Relaxed crystal structures

SiO2 (P6/mcc), relaxed in r2SCAN:
{"group": "P6/mcc", "cell": {"a": 9.897, "c": 9.071}, "sites": [["Si", "6f", 0.5, 0, 0.25], ["Si", "12l", 0.3567, 0.0839, 0], ["O", "12l", 0.2976, 0.2077, 0], ["O", "24m", 0.4609, 0.1086, 0.1457]]}

GeO2 (C2/c), relaxed in r2SCAN:
{"group": "C2/c", "cell": {"a": 7.392, "b": 13.135, "c": 7.361, "beta": 118.03}, "sites": [["Ge", "8f", 0.1822, 0.1379, 0.0685], ["Ge", "8f", 0.2131, 0.4094, 0.4524], ["O", "4c", 0.25, 0.25, 0], ["O", "4e", 0, 0.3542, 0.25], ["O", "8f", 0.0758, 0.1095, 0.5907], ["O", "8f", 0.1752, 0.4598, 0.9668], ["O", "8f", 0.2446, 0.1549, 0.3258]]}

GeO2 (C2/c), relaxed in r2SCAN:
{"group": "C2/c", "cell": {"a": 11.63, "b": 9.137, "c": 10.869, "beta": 106.36}, "sites": [["Ge", "4e", 0, 0.8374, 0.25], ["Ge", "8f", 0.1512, 0.0601, 0.4393], ["Ge", "8f", 0.2555, 0.6407, 0.3128], ["Ge", "8f", 0.9952, 0.3555, 0.3989], ["O", "8f", 0.0221, 0.9497, 0.3864], ["O", "8f", 0.1189, 0.7248, 0.2506], ["O", "8f", 0.1172, 0.2408, 0.4648], ["O", "8f", 0.2158, 0.0459, 0.3133], ["O", "8f", 0.2545, -0.0065, 0.576], ["O", "8f", 0.3616, 0.7665, 0.3926], ["O", "4e", 0, 0.4207, 0.25], ["O", "4b", 0, 0.5, 0.5]]}

SiO2 (C2/c), relaxed in PBEsol:
{"group": "C2/c", "cell": {"a": 7.322, "b": 38.008, "c": 7.206, "beta": 119.32}, "sites": [["Si", "8f", 0.8534, 0.0346, 0.9225], ["Si", "8f", 0.494, 0.052, 0.4627], ["Si", "8f", 0.6515, 0.1271, 0.0774], ["Si", "8f", 0.0078, 0.1104, 0.5427], ["Si", "8f", 0.6531, 0.2037, 0.0785], ["Si", "8f", 0.0076, 0.222, 0.5412], ["O", "4a", 0, 0, 0], ["O", "4e", 0.5, 0.0396, 0.25], ["O", "8f", 0.7264, 0.0397, 0.0536], ["O", "8f", 0.6863, 0.0336, 0.6688], ["O", "8f", 0.9899, 0.0678, 0.528], ["O", "4e", 0, 0.1244, 0.75], ["O", "8f", 0.7736, 0.123, 0.9419], ["O", "8f", 0.8138, 0.1263, 0.3303], ["O", "8f", 0.5154, 0.0949, 0.4855], ["O", "8f", 0.538, 0.1655, 0.0224], ["O", "4e", 0, 0.2088, 0.75], ["O", "8f", 0.7718, 0.2096, 0.9404], ["O", "8f", 0.8188, 0.2046, 0.3309], ["O", "8f", 0.5165, 0.2352, 0.4795]]}

SiO2 (C2/m), relaxed in r2SCAN:
{"group": "C2/m", "cell": {"a": 7.181, "b": 37.518, "c": 7.189, "beta": 120.06}, "sites": [["Si", "8j", 0.8564, 0.0386, 0.6793], ["Si", "8j", 0.4925, 0.0555, 0.7852], ["Si", "8j", 0.6433, 0.1321, 0.3192], ["Si", "8j", 0.005, 0.1146, 0.2163], ["Si", "8j", 0.3593, 0.2033, 0.1832], ["Si", "8j", 0.9925, 0.2193, 0.2833], ["O", "4i", 0.9748, 0, 0.74], ["O", "4g", 0, 0.5415, 0], ["O", "8j", 0.7328, 0.0435, 0.4211], ["O", "8j", 0.6868, 0.0389, 0.7638], ["O", "8j", 0.9771, 0.0715, 0.2119], ["O", "4g", 0, 0.1278, 0], ["O", "8j", 0.7685, 0.126, 0.5767], ["O", "8j", 0.8134, 0.1335, 0.2343], ["O", "8j", 0.5158, 0.0985, 0.792], ["O", "8j", 0.5042, 0.168, 0.255], ["O", "4h", 0, 0.2055, 0.5], ["O", "8j", 0.233, 0.2077, 0.9246], ["O", "8j", 0.1882, 0.2016, 0.2667], ["O", "8j", 0.4853, 0.2377, 0.7115]]}
